Relaxed point defects in LiTeBO5 (P-1)

Each is one defect in a periodic cell, named by the atoms that it adds and removes. Nearby atoms may have rearranged, and its site needn't be the most stable one. Unless it was free, the lattice is the bulk crystal's, which may come from another functional.

One O vacancy (B12Li12O59Te12), relaxed in r2SCAN:
95
Lattice="2.0612 -10.004 0.0092 -8.0113 2.2073 6.1072 -24.048 6.7278 5.9554" pbc="T T T"
O 0.522 -6.528 0.535
O -0.557 -1.543 0.562
O -2.076 -6.412 0.938
O -3.138 -1.411 0.913
O -0.756 -8.749 1.482
O -1.885 -3.788 1.467
B -4.432 -1.672 1.528
B -3.401 -6.677 1.553
Li -6.636 -0.385 1.775
O -4.45 -2.915 2.342
O -3.379 -7.913 2.363
O -3.782 -5.521 2.417
O -4.789 -0.512 2.415
Te -7.992 -4.056 2.979
Te -2.971 -3.909 3.047
Te -9.023 0.936 3.006
O -12.214 -2.473 3.516
O -13.264 2.518 3.472
O -6.142 -7.445 3.627
O -7.168 -2.442 3.603
O -11.649 -5.091 3.68
O -6.517 -5.049 3.688
O -12.556 -0.101 3.72
O -7.543 -0.048 3.718
Li -10.476 -2.849 4.19
Li -5.329 -2.571 4.226
Li -11.444 2.225 4.214
Li -4.329 -7.637 4.295
B -12.565 -1.436 4.443
B -13.655 3.647 4.407
B -6.516 -6.287 4.495
B -7.558 -1.306 4.501
O -15.147 0.669 4.481
O -14.16 -4.345 4.638
O -9.09 -4.182 4.568
O -10.132 0.81 4.564
O -7.824 -6.56 5.115
Li -15.808 -3.399 5.079
O -13.863 -1.695 5.081
O -8.852 -1.588 5.11
O -14.883 3.274 5.089
O -10.437 -6.426 5.392
O -16.499 -1.569 5.449
O -17.484 3.357 5.418
O -11.461 -1.45 5.453
Te -8.996 -5.398 6.043
Te -19.953 -0.756 5.956
Te -15.003 -0.513 6.008
Te -21.038 4.289 5.967
Te -16.034 4.448 6.044
Te -10.008 -0.404 6.054
O -18.562 0.379 6.598
O -19.583 5.37 6.589
O -12.521 -4.492 6.702
O -13.57 0.558 6.674
O -21.142 0.468 6.919
O -22.205 5.457 6.909
O -15.158 -4.351 6.997
O -16.149 0.661 6.978
B -22.463 0.632 7.225
O -19.831 -1.897 7.431
O -14.902 -1.729 7.512
O -20.894 3.093 7.479
B -23.519 5.162 7.537
B -16.445 -4.628 7.633
B -17.452 0.382 7.583
O -15.913 3.274 7.554
Li -13.601 -3.141 7.843
Li -24.691 1.514 7.841
Li -25.704 6.342 7.819
Li -18.732 -3.373 7.932
Li -19.679 1.565 7.922
O -23.51 3.836 8.226
O -22.797 1.367 8.348
O -17.469 -0.853 8.397
O -18.512 4.146 8.424
O -16.845 -3.469 8.489
O -17.837 1.534 8.468
O -23.883 6.158 8.503
Te -25.955 -2.179 9.011
Te -21.198 -1.942 8.991
Te -22.013 3.039 9.05
O -26.208 4.44 9.62
O -25.083 -0.613 9.702
O -25.527 1.798 9.652
O -26.562 6.829 9.738
Li -24.345 4.453 10.153
B -25.534 0.584 10.488
B -26.587 5.568 10.54
O -28.118 2.685 10.578
O -29.145 7.681 10.563
O -26.857 0.304 11.036
O -27.899 5.308 11.121
O -29.464 0.449 11.441
O -30.479 5.399 11.434
